Relaxed surfaces of CuNiZn2 (Fm-3m)

Miller indices refer to the conventional cell with roughly a = 5.8 Å. A slab's termination, or an adsorbate's site, needn't be the most stable one. Unless it was free, the lattice is the bulk crystal's, which may come from another functional.

A (331) slab (16 Cu, 16 Ni and 32 Zn atoms), relaxed in r2SCAN:
64
Lattice="4.0776 0 0 0 17.7737 0 0 0 24.7235" pbc="T T F"
Zn 2.039 16.074 7.358
Cu 0 17.449 7.375
Zn 0 7.464 7.499
Ni 2.039 6.053 7.848
Zn 0 4.723 7.892
Zn 2.039 13.481 7.971
Ni 0 14.881 8.017
Cu 2.039 3.35 8.311
Zn 2.039 10.753 8.545
Zn 0 1.831 8.585
Cu 0 12.159 8.579
Ni 2.039 0.355 8.876
Zn 2.039 8.124 9.084
Ni 0 9.504 9.156
Zn 0 16.761 9.613
Cu 0 6.632 9.763
Cu 2.039 15.307 9.773
Zn 2.039 5.143 9.993
Ni 0 3.722 10.247
Zn 0 13.977 10.253
Ni 2.039 12.563 10.352
Zn 2.039 2.273 10.508
Cu 2.039 9.823 10.93
Zn 0 11.237 10.928
Cu 0 0.962 11.071
Zn 2.039 17.28 11.312
Zn 0 8.482 11.448
Ni 2.039 7.086 11.463
Ni 0 15.865 11.874
Zn 0 5.635 12.014
Zn 2.039 14.427 12.105
Cu 2.039 4.166 12.172
Zn 0 2.879 12.619
Cu 0 13.14 12.552
Zn 2.039 11.671 12.71
Ni 2.039 1.441 12.849
Zn 2.039 8.824 13.275
Ni 0 10.22 13.261
Zn 0 0.026 13.412
Cu 2.039 16.344 13.652
Zn 2.039 6.069 13.796
Cu 0 7.483 13.793
Zn 0 15.033 14.215
Ni 0 4.743 14.371
Zn 2.039 3.329 14.471
Ni 2.039 13.584 14.476
Zn 0 12.163 14.73
Cu 0 1.999 14.95
Cu 2.039 10.674 14.961
Zn 2.039 0.545 15.111
Ni 2.039 7.802 15.568
Zn 0 9.182 15.639
Ni 0 16.951 15.847
Cu 2.039 5.147 16.144
Zn 2.039 15.475 16.138
Zn 0 6.553 16.178
Cu 0 13.956 16.413
Ni 2.039 2.425 16.706
Zn 0 3.825 16.752
Zn 2.039 12.583 16.832
Ni 0 11.253 16.876
Zn 2.039 9.842 17.225
Cu 2.039 17.631 17.348
Zn 0 1.232 17.365
